Relaxed structures from a DFT study of these cases:
- a 2-atom Ta cluster on monolayer 1T-HfS2
- a single Ta adatom on monolayer 1T-HfS2
- a 3-atom Ta cluster on monolayer 1T-HfS2
- a 4-atom Ta cluster on monolayer 1T-HfS2
- a 5-atom Ta cluster on monolayer 1T-HfS2
- a 6-atom Ta cluster on monolayer 1T-HfS2

They can include metastable forms and reference structures, such as a clean host or a free molecule. Learned potentials proposed many of the starting structures, and made any amorphous part.

A slab (Hf16S32Ta4), relaxed in rev-vdW-DF2:
52
Lattice="14.5171 0 0 7.2586 12.5722 0 0 0 21.3752" pbc="T T F"
S 14.516 2.1 1.893
S 16.329 5.253 1.926
S 10.903 8.361 1.927
S 9.139 11.5 1.862
S 19.926 11.498 1.921
S 12.746 11.617 1.923
S 10.859 2.139 2.024
S 3.644 2.174 1.993
S 7.232 2.152 2.014
S 5.444 5.259 2.048
S 12.705 5.265 1.985
S 14.54 8.334 2.008
S 18.132 8.349 1.977
S 7.251 8.352 1.973
S 16.29 11.539 1.965
S 9.1 5.261 2.066
Hf 7.33 12.525 3.228
Hf 12.704 9.499 3.28
Hf 3.622 0.048 3.376
Hf 8.989 3.139 3.422
Hf 12.755 3.133 3.359
Hf 16.29 3.219 3.383
Hf 5.44 9.406 3.419
Hf 9.095 9.417 3.387
Hf 16.321 9.428 3.393
Hf 18.109 12.534 3.35
Hf 7.237 0.013 3.494
Hf 5.407 3.183 3.503
Hf 14.55 6.199 3.498
Hf 7.257 6.303 3.481
Hf 10.948 6.323 3.474
Hf 18.113 6.279 3.455
S 1.785 1.004 4.799
S 7.283 10.485 4.795
S 10.899 10.513 4.8
S 12.779 0.789 4.858
S 5.407 1.042 4.902
S 9.117 1.07 4.912
S 7.256 4.208 4.947
S 5.417 7.347 4.92
S 9.088 7.384 4.901
S 12.677 7.612 4.918
S 14.51 10.513 4.864
S 18.146 10.487 4.852
S 3.62 4.171 5.049
S 16.361 7.472 5.009
S 10.838 4.29 5.095
S 14.508 3.542 5.157
Ta 16.065 5.219 5.814
Ta 13.007 5.402 5.825
Ta 12.463 2.799 6.168
Ta 14.355 4.164 7.569

A slab (Hf16S32Ta4, net moment 2.2 μB), relaxed in PBEsol:
52
Lattice="14.3895 0 0 7.1948 12.4617 0 0 0 21.1873" pbc="T T F"
S 10.794 8.376 1.831
S 9.055 11.39 1.831
S 12.534 11.39 1.837
S 7.122 2.141 1.908
S 10.782 2.072 1.916
S 14.471 2.13 1.901
S 8.898 5.246 1.888
S 12.677 5.232 1.904
S 16.208 11.331 1.91
S 19.786 11.314 1.889
S 3.592 2.13 2.009
S 7.147 8.282 1.999
S 14.432 8.277 2.01
S 5.374 5.204 2.12
S 16.2 5.199 2.128
S 17.986 8.285 2.122
Hf 12.625 3.13 3.233
Hf 8.974 3.162 3.228
Hf 10.785 6.312 3.197
Hf 7.261 12.417 3.197
Hf 14.3 12.411 3.192
Hf 18.022 12.421 3.229
Hf 12.577 9.338 3.377
Hf 9.004 9.354 3.373
Hf 10.777 12.453 3.377
Hf 1.816 3.088 3.511
Hf 5.375 3.095 3.498
Hf 7.201 6.271 3.502
Hf 14.375 6.257 3.51
Hf 5.435 9.333 3.504
Hf 16.161 9.34 3.499
Hf 17.98 6.228 3.595
S 8.794 0.927 4.799
S 12.834 0.888 4.834
S 1.788 0.967 4.829
S 5.418 0.965 4.819
S 10.781 4.431 4.829
S 9.059 7.293 4.821
S 12.522 7.295 4.829
S 7.249 10.429 4.823
S 10.791 10.384 4.821
S 14.336 10.441 4.819
S 3.597 4.102 4.999
S 7.326 4.079 4.966
S 14.233 4.064 4.966
S 5.439 7.294 4.997
S 16.142 7.296 4.999
S 17.986 10.54 4.966
Ta 10.792 0.521 6.116
Ta 12.072 2.816 6.105
Ta 9.434 2.861 6.118
Ta 10.749 2.059 8.22

A slab (Hf16S32Ta4, net moment 2 μB), relaxed in rev-vdW-DF2:
52
Lattice="14.5171 0 0 7.2586 12.5722 0 0 0 21.3752" pbc="T T F"
S 14.588 2.149 1.932
S 7.196 2.158 1.939
S 8.983 5.282 1.917
S 12.784 5.27 1.935
S 10.892 8.444 1.863
S 16.356 11.441 1.942
S 19.956 11.425 1.917
S 9.13 11.496 1.863
S 12.652 11.495 1.868
S 3.624 2.146 2.03
S 10.881 2.092 1.961
S 7.213 8.357 2.018
S 14.559 8.351 2.032
S 5.424 5.248 2.137
S 16.342 5.244 2.145
S 18.145 8.361 2.138
Hf 10.881 6.355 3.228
Hf 7.313 12.534 3.229
Hf 14.434 12.525 3.224
Hf 9.061 3.184 3.284
Hf 12.732 3.154 3.291
Hf 18.18 12.541 3.286
Hf 9.082 9.437 3.399
Hf 12.689 9.419 3.406
Hf 10.87 12.565 3.406
Hf 1.83 3.116 3.535
Hf 5.424 3.121 3.522
Hf 7.266 6.324 3.522
Hf 14.501 6.311 3.535
Hf 5.481 9.418 3.526
Hf 16.304 9.425 3.523
Hf 18.14 6.283 3.612
S 8.874 0.936 4.84
S 12.951 0.894 4.877
S 1.808 0.98 4.863
S 5.462 0.978 4.852
S 10.876 4.473 4.871
S 9.133 7.36 4.851
S 12.638 7.361 4.862
S 7.312 10.514 4.853
S 10.886 10.476 4.851
S 14.465 10.528 4.852
S 3.63 4.143 5.024
S 7.374 4.127 4.995
S 14.378 4.11 4.997
S 5.484 7.356 5.021
S 16.29 7.359 5.024
S 18.147 10.613 4.995
Ta 10.886 0.538 6.199
Ta 12.152 2.825 6.187
Ta 9.524 2.881 6.201
Ta 10.829 2.072 8.317

A slab (Hf16S32Ta5, net moment 1 μB), relaxed in r2SCAN+rVV10:
53
Lattice="14.534 0 0 7.267 12.5868 0 0 0 21.4" pbc="T T F"
S 3.454 2 1.735
S 12.799 5.262 1.895
S 10.891 8.454 1.923
S 12.734 11.554 1.91
S 14.448 2.01 1.97
S 7.373 2.11 1.983
S 10.89 2.056 1.976
S 5.502 5.326 2.041
S 9.125 5.283 1.968
S 16.412 5.268 1.982
S 14.626 8.44 2.003
S 8.919 11.498 1.986
S 16.428 11.533 2.068
S 7.217 8.342 2.166
S 18.227 8.413 2.154
S 19.912 11.512 2.178
Hf 5.283 3.026 2.954
Hf 16.211 3.1 3.308
Hf 10.963 6.314 3.267
Hf 10.764 12.509 3.283
Hf 14.543 12.554 3.295
Hf 12.647 3.147 3.399
Hf 3.632 6.284 3.449
Hf 14.537 6.314 3.378
Hf 9.066 9.413 3.424
Hf 12.733 9.446 3.362
Hf 14.428 0.015 3.547
Hf 9.242 3.232 3.547
Hf 10.87 0.113 3.615
Hf 7.436 6.199 3.621
Hf 5.477 9.476 3.62
Hf 16.381 9.472 3.573
S 5.349 1.036 4.679
S 7.056 3.946 4.671
S 3.61 4.058 4.742
S 1.853 1.071 4.825
S 14.566 4.194 4.817
S 12.769 7.397 4.807
S 10.923 10.531 4.802
S 11.237 4.511 4.94
S 16.357 7.297 4.908
S 14.477 10.541 4.864
S 9.275 7.444 4.989
S 7.315 10.491 4.991
S 18.143 10.517 5.046
S 8.91 0.983 5.123
S 12.742 1.11 5.076
S 5.465 7.281 5.12
Ta 10.782 2.391 5.794
Ta 9.11 5.164 5.954
Ta 5.429 3.07 6.152
Ta 6.527 5.416 6.459
Ta 7.997 2.883 6.573

A slab (Hf16S32Ta5, net moment 1 μB), relaxed in r2SCAN+rVV10:
53
Lattice="14.534 0 0 7.267 12.5868 0 0 0 21.4" pbc="T T F"
S 10.915 8.422 1.89
S 12.743 11.555 1.947
S 3.678 2.138 1.97
S 7.264 2.098 1.989
S 10.911 2.091 1.969
S 14.542 2.074 1.959
S 8.999 5.242 2.045
S 5.448 5.273 1.97
S 12.731 5.258 1.952
S 16.37 5.268 1.972
S 14.546 8.408 1.981
S 18.17 8.401 2.011
S 9.1 11.486 2.025
S 16.36 11.538 1.998
S 20.015 11.527 2.011
S 7.25 8.34 2.129
Hf 3.655 0.035 3.344
Hf 10.91 6.344 3.314
Hf 0.065 0.02 3.42
Hf 7.26 0.015 3.419
Hf 10.896 0.012 3.445
Hf 1.807 3.119 3.355
Hf 9.099 3.138 3.372
Hf 12.717 3.162 3.428
Hf 3.636 6.282 3.424
Hf 14.554 6.29 3.388
Hf 12.696 9.454 3.377
Hf 16.32 9.457 3.442
Hf 19.967 9.469 3.383
Hf 5.489 3.203 3.474
Hf 9.155 9.351 3.49
Hf 7.125 6.225 3.571
S 10.935 4.205 4.841
S 14.548 4.196 4.829
S 9.097 1.024 4.869
S 1.841 1.084 4.853
S 5.446 1.057 4.866
S 12.736 1.063 4.851
S 3.539 4.136 4.942
S 9.124 7.068 4.881
S 12.745 7.32 4.918
S 16.313 7.335 4.87
S 14.505 10.482 4.871
S 18.162 10.507 4.884
S 10.993 10.667 4.943
S 7.367 3.94 5.033
S 7.271 10.584 5.002
S 5.141 7.543 5.065
Ta 5.494 5.305 5.84
Ta 10.76 8.488 5.775
Ta 8.171 8.707 6.288
Ta 7.926 5.931 6.645
Ta 6.121 7.432 7.347

A slab (Hf16S32Ta5, net moment 1 μB), relaxed in r2SCAN+rVV10:
53
Lattice="14.534 0 0 7.267 12.5868 0 0 0 21.4" pbc="T T F"
S 5.352 5.298 1.843
S 7.311 2.021 1.879
S 9.182 5.269 1.852
S 7.236 8.545 1.946
S 11.012 2.045 1.975
S 3.504 2.051 1.972
S 12.787 5.252 1.976
S 14.555 8.377 2.001
S 10.867 8.46 1.964
S 12.624 11.537 1.97
S 16.377 11.486 1.977
S 16.362 5.196 2.066
S 18.211 8.41 2.058
S 8.976 11.613 2.12
S 14.542 2.076 2.155
S 20.015 11.548 2.158
Hf 5.401 3.058 3.135
Hf 7.314 6.385 3.084
Hf 10.911 6.317 3.343
Hf 14.486 12.544 3.306
Hf 9.21 3.115 3.374
Hf 3.654 6.28 3.433
Hf 12.699 9.426 3.406
Hf 18.141 12.578 3.433
Hf 12.695 3.185 3.464
Hf 14.535 6.297 3.454
Hf 16.341 9.414 3.458
Hf 9.093 9.477 3.484
Hf 10.869 12.571 3.508
Hf 16.309 3.147 3.569
Hf 19.97 9.46 3.57
Hf 14.53 0.013 3.67
S 7.23 4.243 4.332
S 14.502 10.487 4.84
S 8.982 0.732 4.935
S 5.399 1.031 4.899
S 3.812 4.172 4.921
S 5.566 7.201 4.895
S 16.381 7.324 4.896
S 9.048 7.393 4.874
S 12.708 7.366 4.862
S 10.925 10.463 4.913
S 18.142 10.462 4.947
S 1.823 1.073 5.033
S 14.545 4.233 4.961
S 11.125 4.428 4.957
S 7.259 10.464 5.013
S 12.509 1.147 5.098
Ta 7.306 2.375 5.821
Ta 8.895 5.075 5.801
Ta 10.069 2.571 6.02
Ta 6.169 4.782 6.35
Ta 8.089 3.728 7.876

A slab (Hf16S32Ta5, net moment 1 μB), relaxed in r2SCAN+rVV10:
53
Lattice="14.534 0 0 7.267 12.5868 0 0 0 21.4" pbc="T T F"
S 9.185 5.249 1.845
S 7.298 2.011 1.876
S 5.332 5.263 1.851
S 7.234 8.579 1.891
S 11.014 2.049 2.001
S 3.526 2.07 1.993
S 12.784 5.242 1.998
S 10.883 8.442 1.96
S 14.556 8.369 2.01
S 12.636 11.535 1.979
S 16.377 11.484 1.993
S 16.36 5.202 2.074
S 18.194 8.401 2.06
S 8.987 11.626 2.096
S 20.003 11.558 2.142
S 14.543 2.087 2.152
Hf 7.285 6.414 2.958
Hf 5.433 3.031 3.221
Hf 14.504 12.571 3.333
Hf 10.862 0 3.444
Hf 9.192 3.079 3.406
Hf 10.899 6.303 3.362
Hf 12.71 9.434 3.406
Hf 9.113 9.513 3.438
Hf 3.617 0 3.496
Hf 12.701 3.179 3.487
Hf 3.65 6.277 3.459
Hf 14.532 6.292 3.473
Hf 16.332 9.419 3.464
Hf 19.95 9.484 3.541
Hf 16.321 3.145 3.563
Hf 14.52 0.028 3.669
S 7.256 4.31 4.297
S 9.007 7.383 4.812
S 8.987 0.759 4.95
S 5.388 0.988 4.934
S 5.592 7.206 4.861
S 16.384 7.32 4.913
S 12.698 7.363 4.865
S 10.906 10.454 4.901
S 14.502 10.481 4.855
S 18.149 10.454 4.95
S 1.822 1.065 5.024
S 3.769 4.171 4.964
S 14.549 4.225 4.971
S 11.115 4.41 4.984
S 7.267 10.456 4.975
S 12.563 1.114 5.083
Ta 7.256 2.401 5.784
Ta 8.873 5.082 5.815
Ta 9.971 2.621 6.107
Ta 6.036 4.814 6.216
Ta 7.926 3.8 7.853

A slab (Hf16S32Ta5, net moment 1 μB), relaxed in r2SCAN+rVV10:
53
Lattice="14.534 0 0 7.267 12.5868 0 0 0 21.4" pbc="T T F"
S 16.372 5.436 1.691
S 14.379 1.983 1.816
S 12.615 5.284 1.794
S 5.475 5.253 1.927
S 7.246 8.431 1.921
S 10.884 8.417 1.9
S 14.597 8.469 1.89
S 10.873 2.01 1.995
S 9.034 5.2 1.955
S 18.159 8.4 2.008
S 9.081 11.592 2.011
S 12.759 11.575 2.032
S 7.306 2.042 2.054
S 16.432 11.57 2.098
S 19.994 11.609 2.121
S 3.522 2.157 2.516
Hf 15.917 3.429 3.09
Hf 14.481 6.275 3.207
Hf 12.689 3.216 3.272
Hf 10.88 6.299 3.307
Hf 7.247 6.361 3.349
Hf 12.749 9.361 3.332
Hf 9.165 3.14 3.409
Hf 5.606 3.247 3.418
Hf 3.594 6.22 3.356
Hf 9.048 9.385 3.397
Hf 16.369 9.404 3.443
Hf 19.975 9.452 3.442
Hf 0.058 0.091 3.519
Hf 10.896 12.335 3.455
Hf 14.626 12.54 3.491
Hf 10.976 0.009 3.601
S 10.898 4.239 4.813
S 5.448 7.338 4.826
S 9.094 7.343 4.811
S 12.705 7.324 4.756
S 14.142 4.414 4.859
S 16.282 7.33 4.895
S 10.946 10.326 4.867
S 7.253 10.407 4.851
S 14.523 10.424 4.868
S 18.177 10.464 4.941
S 9.079 1.083 4.972
S 12.832 1.19 5.024
S 7.447 4.345 4.979
S 5.464 0.881 5.084
Ta 3.225 2.196 5.152
S 4.153 4.541 5.171
S 1.775 0.239 5.448
Ta 16.367 4.942 5.574
Ta 15.139 2.384 5.698
Ta 5.704 3.046 6.154
Ta 3.211 3.488 7.297

A slab (Hf16S32Ta5, net moment 1 μB), relaxed in r2SCAN+rVV10:
53
Lattice="14.534 0 0 7.267 12.5868 0 0 0 21.4" pbc="T T F"
S 12.483 5.112 1.839
S 14.508 2.135 1.948
S 16.477 5.224 1.934
S 7.321 8.341 1.945
S 10.908 8.345 1.948
S 14.579 8.514 1.936
S 19.979 11.613 1.931
S 3.676 2.114 2.04
S 5.497 5.221 1.995
S 18.229 8.422 1.968
S 9.136 11.565 1.955
S 12.757 11.564 2.042
S 16.353 11.597 1.998
S 10.783 2.093 2.095
S 9.013 5.15 2.1
S 7.238 2.074 2.216
Hf 14.396 6.215 2.889
Hf 5.5 9.475 3.237
Hf 12.688 9.399 3.342
Hf 0.025 0.008 3.358
Hf 16.313 3.148 3.354
Hf 9.089 9.453 3.364
Hf 3.661 0.011 3.475
Hf 12.663 3.105 3.458
Hf 7.197 6.258 3.49
Hf 10.831 6.265 3.461
Hf 3.78 6.368 3.498
Hf 16.495 9.537 3.512
Hf 18.122 12.549 3.461
Hf 9.029 3.125 3.583
Hf 5.386 3.205 3.562
Hf 14.561 12.486 3.575
S 16.089 7.197 4.452
S 14.509 4.315 4.719
S 12.804 7.261 4.721
S 1.787 1.063 4.838
S 7.33 10.531 4.79
S 10.898 10.451 4.837
S 12.759 1.054 4.863
S 10.91 4.199 4.947
S 9.105 7.373 4.872
S 5.424 1.033 4.965
S 5.758 7.664 5.026
S 18.57 10.599 4.999
S 9.087 0.968 5.112
S 3.502 3.999 5.103
S 7.202 4.217 5.115
S 14.282 10.467 5.115
Ta 5.196 5.555 5.876
Ta 16.47 11.147 5.885
Ta 18.243 8.44 6.112
Ta 17.145 6.058 6.229
Ta 15.603 8.663 6.234

A slab (Hf16S32Ta5, net moment 1 μB), relaxed in r2SCAN+rVV10:
53
Lattice="14.534 0 0 7.267 12.5868 0 0 0 21.4" pbc="T T F"
S 16.259 11.594 1.832
S 10.877 2.24 1.949
S 18.209 8.318 1.885
S 20.068 11.539 1.88
S 3.655 2.086 2.002
S 14.504 2.153 1.974
S 5.477 5.194 1.989
S 16.287 5.241 1.974
S 7.359 8.336 2
S 14.405 8.341 1.953
S 9.144 11.543 1.986
S 7.304 2.117 2.055
S 9.105 5.256 2.138
S 12.615 5.303 2.111
S 10.901 8.366 2.138
S 12.721 11.497 2.056
Hf 10.942 0.087 3.109
Hf 16.295 9.373 3.102
Hf 14.533 0.015 3.354
Hf 16.347 3.143 3.409
Hf 18.149 6.28 3.351
Hf 5.554 9.386 3.423
Hf 14.547 12.582 3.428
Hf 3.635 0.014 3.461
Hf 5.441 3.138 3.463
Hf 12.725 3.167 3.474
Hf 7.236 6.291 3.458
Hf 14.508 6.262 3.472
Hf 9.066 9.476 3.456
Hf 9.063 3.179 3.551
Hf 12.676 9.445 3.551
Hf 10.881 6.304 3.665
S 18.107 10.527 4.367
S 9.192 0.913 4.89
S 5.485 1.029 4.898
S 1.808 1.072 4.861
S 12.69 1.103 4.886
S 3.608 4.19 4.859
S 14.56 4.184 4.902
S 16.293 7.347 4.88
S 14.706 10.463 4.89
S 7.248 4.169 4.953
S 10.889 4.17 5
S 5.363 7.057 4.96
S 12.736 7.364 4.998
S 10.914 10.52 4.953
S 7.468 10.7 4.954
S 8.939 7.426 5.082
Ta 18.198 8.666 5.863
Ta 19.766 11.378 5.851
Ta 6.381 8.901 6.11
Ta 17.081 11.11 6.391
Ta 18.97 10.036 7.924

A slab (Hf16S32Ta5, net moment 1 μB), relaxed in r2SCAN+rVV10:
53
Lattice="14.534 0 0 7.267 12.5868 0 0 0 21.4" pbc="T T F"
S 5.341 5.278 1.829
S 7.309 2.02 1.887
S 9.17 5.238 1.88
S 7.246 8.545 1.919
S 10.993 2.05 2.02
S 3.511 2.058 1.958
S 12.773 5.245 2.005
S 10.88 8.435 1.975
S 14.554 8.374 2.01
S 12.663 11.533 1.98
S 16.377 11.488 1.999
S 14.534 2.083 2.133
S 16.349 5.206 2.059
S 18.192 8.406 2.052
S 8.993 11.603 2.094
S 19.998 11.556 2.126
Hf 7.276 6.389 3.034
Hf 5.413 3.051 3.152
Hf 9.181 3.081 3.444
Hf 3.641 6.285 3.433
Hf 10.892 6.302 3.372
Hf 12.717 9.442 3.415
Hf 9.109 9.491 3.45
Hf 14.525 12.584 3.363
Hf 10.863 0 3.467
Hf 16.319 3.147 3.548
Hf 12.709 3.176 3.474
Hf 14.532 6.302 3.475
Hf 16.335 9.431 3.465
Hf 19.952 9.482 3.531
Hf 10.891 12.577 3.467
Hf 14.516 0.015 3.653
S 7.22 4.267 4.348
S 5.383 1.028 4.9
S 3.793 4.173 4.912
S 5.572 7.211 4.861
S 16.389 7.322 4.905
S 9.026 7.389 4.853
S 12.705 7.365 4.869
S 10.914 10.469 4.897
S 14.509 10.482 4.869
S 9 0.789 4.968
S 1.833 1.066 4.993
S 14.552 4.221 4.962
S 11.088 4.398 4.976
S 7.259 10.459 4.974
S 18.154 10.458 4.953
S 12.604 1.113 5.072
Ta 7.255 2.391 5.845
Ta 8.842 5.09 5.877
Ta 9.953 2.643 6.175
Ta 6.111 4.826 6.331
Ta 7.975 3.767 7.928

A slab (Hf16S32Ta5), relaxed in PBEsol:
53
Lattice="14.3895 0 0 7.1948 12.4617 0 0 0 21.1873" pbc="T T F"
S 12.316 5.032 1.826
S 14.332 2.105 1.93
S 5.477 5.152 1.938
S 16.331 5.163 1.851
S 10.787 8.245 1.927
S 7.258 8.251 1.92
S 18.055 8.344 1.889
S 14.438 8.448 1.855
S 9.027 11.442 1.931
S 16.195 11.514 1.939
S 19.768 11.506 1.921
S 3.646 2.086 1.972
S 12.624 11.462 1.974
S 10.687 2.09 2.1
S 8.953 5.093 2.097
S 7.199 2.08 2.166
Hf 14.246 6.147 2.784
Hf 5.438 9.371 3.214
Hf 16.144 3.11 3.292
Hf 12.561 9.309 3.29
Hf 3.615 0.012 3.428
Hf 3.762 6.291 3.413
Hf 8.995 9.359 3.359
Hf 16.334 9.46 3.412
Hf 7.205 12.457 3.359
Hf 12.536 3.072 3.482
Hf 5.339 3.163 3.507
Hf 7.151 6.192 3.456
Hf 10.73 6.203 3.479
Hf 14.4 12.395 3.504
Hf 17.929 12.44 3.464
Hf 8.943 3.084 3.622
S 15.949 7.138 4.321
S 14.409 4.334 4.69
S 12.752 7.197 4.687
S 1.778 1.066 4.811
S 7.237 10.408 4.795
S 10.806 10.352 4.809
S 5.367 1.023 4.928
S 12.627 1.033 4.886
S 9.007 7.302 4.882
S 3.465 3.899 5.042
S 10.812 4.166 4.981
S 5.648 7.548 4.968
S 14.103 10.4 5.047
S 18.356 10.459 4.968
S 8.977 0.953 5.116
S 7.112 4.185 5.112
Ta 5.084 5.457 5.834
Ta 16.265 11.022 5.835
Ta 17.957 8.287 6.013
Ta 16.848 5.891 6.089
Ta 15.332 8.535 6.098

A slab (Hf16S32Ta5), relaxed in rev-vdW-DF2:
53
Lattice="14.5171 0 0 7.2586 12.5722 0 0 0 21.3752" pbc="T T F"
S 12.467 5.102 1.808
S 14.489 2.122 1.922
S 16.469 5.237 1.946
S 7.323 8.334 1.92
S 10.898 8.343 1.924
S 14.585 8.503 1.949
S 19.954 11.602 1.918
S 3.671 2.109 2.031
S 5.48 5.208 1.989
S 18.201 8.411 1.953
S 9.128 11.556 1.95
S 12.735 11.555 2.032
S 16.323 11.572 1.988
S 10.772 2.091 2.058
S 9.011 5.138 2.058
S 7.224 2.076 2.188
Hf 14.361 6.194 2.896
Hf 5.497 9.459 3.226
Hf 16.271 3.137 3.331
Hf 12.666 9.378 3.335
Hf 12.635 3.09 3.444
Hf 10.809 6.253 3.444
Hf 9.078 9.444 3.368
Hf 7.272 12.569 3.367
Hf 3.645 0.011 3.493
Hf 7.209 6.246 3.456
Hf 3.795 6.377 3.523
Hf 16.497 9.526 3.52
Hf 18.086 12.547 3.456
Hf 9.025 3.112 3.576
Hf 5.377 3.197 3.558
Hf 14.525 12.494 3.556
S 16.07 7.186 4.48
S 14.482 4.302 4.719
S 12.779 7.246 4.719
S 7.325 10.514 4.81
S 1.78 1.077 4.856
S 12.736 1.059 4.878
S 10.893 4.193 4.947
S 9.1 7.356 4.878
S 10.894 10.434 4.856
S 5.421 1.037 4.986
S 5.764 7.643 5.002
S 18.578 10.599 5.004
S 9.07 0.982 5.119
S 3.499 4.004 5.116
S 7.202 4.219 5.119
S 14.286 10.458 5.12
Ta 5.198 5.545 5.899
Ta 16.474 11.153 5.896
Ta 18.267 8.449 6.157
Ta 17.145 6.077 6.297
Ta 15.654 8.67 6.302

A slab (Hf16S32Ta5), relaxed in PBEsol:
53
Lattice="14.3895 0 0 7.1948 12.4617 0 0 0 21.1873" pbc="T T F"
S 19.852 11.607 1.713
S 7.38 8.114 1.843
S 16.039 11.494 1.765
S 10.737 2.244 1.89
S 14.367 2.194 1.877
S 14.244 8.243 1.902
S 9.12 11.457 1.862
S 3.644 2.087 2.001
S 7.194 2.108 2.046
S 16.136 5.202 1.969
S 12.473 5.277 2.047
S 18.101 8.184 1.965
S 10.813 8.259 2.031
S 12.608 11.404 1.997
S 5.444 5.157 2.064
S 8.97 5.234 2.155
Hf 5.733 9.461 3.03
Hf 10.672 0.111 3.118
Hf 0.037 0.04 3.204
Hf 16.026 9.354 3.17
Hf 9.006 9.389 3.34
Hf 7.162 0.006 3.428
Hf 16.169 3.086 3.375
Hf 12.584 3.172 3.385
Hf 3.559 6.123 3.38
Hf 14.344 6.234 3.45
Hf 10.801 12.459 3.425
Hf 5.409 3.078 3.524
Hf 8.991 3.135 3.515
Hf 12.535 9.344 3.47
Hf 7.148 6.245 3.573
Hf 10.741 6.254 3.614
S 18.053 10.336 4.056
S 1.763 1.041 4.816
S 12.572 1.078 4.776
S 7.467 10.616 4.813
S 5.42 0.983 4.943
S 9.081 1.018 4.947
S 3.523 4.086 4.891
S 14.372 4.136 4.864
S 16.122 7.277 4.852
S 10.789 10.397 4.903
S 7.211 4.096 4.989
S 10.816 4.147 4.964
S 12.594 7.298 4.97
S 14.469 10.342 4.959
S 8.831 7.435 5.088
S 5.318 6.578 5.385
Ta 18.207 8.475 5.408
Ta 19.637 11.205 5.519
Ta 6.528 8.621 5.722
Ta 16.637 11.203 5.677
Ta 18.463 9.981 7.416

A slab (Hf16S32Ta5), relaxed in rev-vdW-DF2:
53
Lattice="14.5171 0 0 7.2586 12.5722 0 0 0 21.3752" pbc="T T F"
S 3.63 2.095 1.932
S 5.451 5.21 1.92
S 9.101 11.533 1.918
S 16.311 11.536 1.853
S 7.305 2.109 1.969
S 10.901 2.206 1.957
S 14.47 2.159 1.965
S 16.254 5.248 1.965
S 14.428 8.315 1.956
S 18.177 8.342 1.967
S 7.285 8.365 1.972
S 12.714 11.477 1.968
S 20.01 11.518 1.966
S 9.117 5.257 2.067
S 12.632 5.28 2.097
S 10.894 8.334 2.066
Hf 10.896 0.112 3.198
Hf 16.239 9.366 3.197
Hf 3.654 0.004 3.382
Hf 0.045 0.07 3.356
Hf 1.82 3.14 3.386
Hf 5.452 3.119 3.382
Hf 3.592 6.213 3.358
Hf 7.239 6.266 3.384
Hf 5.476 9.412 3.416
Hf 9.081 9.456 3.381
Hf 14.525 12.567 3.379
Hf 9.055 3.174 3.512
Hf 12.712 3.197 3.522
Hf 14.476 6.251 3.522
Hf 12.667 9.43 3.512
Hf 10.873 6.295 3.632
S 17.972 10.577 4.692
S 5.469 1.033 4.848
S 9.139 0.967 4.858
S 12.689 1.041 4.937
S 1.843 1.077 4.853
S 3.618 4.15 4.854
S 7.226 4.158 4.901
S 16.33 7.349 4.938
S 10.899 10.521 4.9
S 14.62 10.46 4.857
S 10.859 4.176 5.013
S 14.552 4.171 4.954
S 5.401 6.88 5.027
S 12.701 7.367 5.013
S 7.626 10.739 5.022
S 8.895 7.438 5.064
Ta 18.344 8.528 5.947
Ta 6.626 8.745 5.905
Ta 19.931 11.281 5.949
Ta 17.484 10.862 7.026
Ta 19.528 9.678 7.999

A slab (Hf16S32Ta6, net moment 2 μB), relaxed in r2SCAN+rVV10:
54
Lattice="14.534 0 0 7.267 12.5868 0 0 0 21.4" pbc="T T F"
S 12.94 5.135 1.554
S 10.977 2.002 1.701
S 14.64 8.477 1.732
S 10.792 8.73 1.722
S 7.085 1.98 1.808
S 16.445 5.116 1.833
S 5.417 5.195 1.928
S 16.352 11.603 1.939
S 18.248 8.421 1.951
S 12.602 11.638 1.96
S 3.583 1.976 2.074
S 14.498 2.024 2.089
S 9.109 5.39 2.096
S 7.288 8.386 2.109
S 20.042 11.556 2.093
S 9.026 11.488 2.273
Hf 11.325 6.547 2.72
Hf 9.06 2.959 2.912
Hf 14.595 6.251 3.093
Hf 12.749 9.451 3.179
Hf 18.097 6.286 3.332
Hf 16.351 9.448 3.274
Hf 14.432 12.525 3.339
Hf 10.9 0.051 3.369
Hf 5.426 3.106 3.42
Hf 16.318 3.11 3.412
Hf 12.486 3.27 3.35
Hf 7.042 6.288 3.409
Hf 19.957 9.483 3.536
Hf 14.469 0.079 3.626
Hf 9.1 9.291 3.601
Hf 10.822 12.531 3.619
S 13.012 7.427 4.545
Ta 9.709 5.208 4.609
S 7.369 4.109 4.68
S 16.301 7.334 4.704
S 9.088 1.224 4.8
S 3.619 4.202 4.825
S 14.514 4.257 4.796
S 14.539 10.47 4.753
S 18.084 10.552 4.841
S 5.503 1.035 4.905
S 5.301 7.306 4.882
S 1.8 1.093 5.024
S 12.564 1.199 4.982
S 10.996 10.313 5.028
S 7.235 10.45 4.992
Ta 12.391 5.307 5.531
S 8.536 7.309 5.511
Ta 10.733 2.931 5.616
Ta 10.947 7.808 5.631
Ta 9.808 5.638 7.122
S 11.655 4.01 7.657
Ta 11.992 6.489 7.83
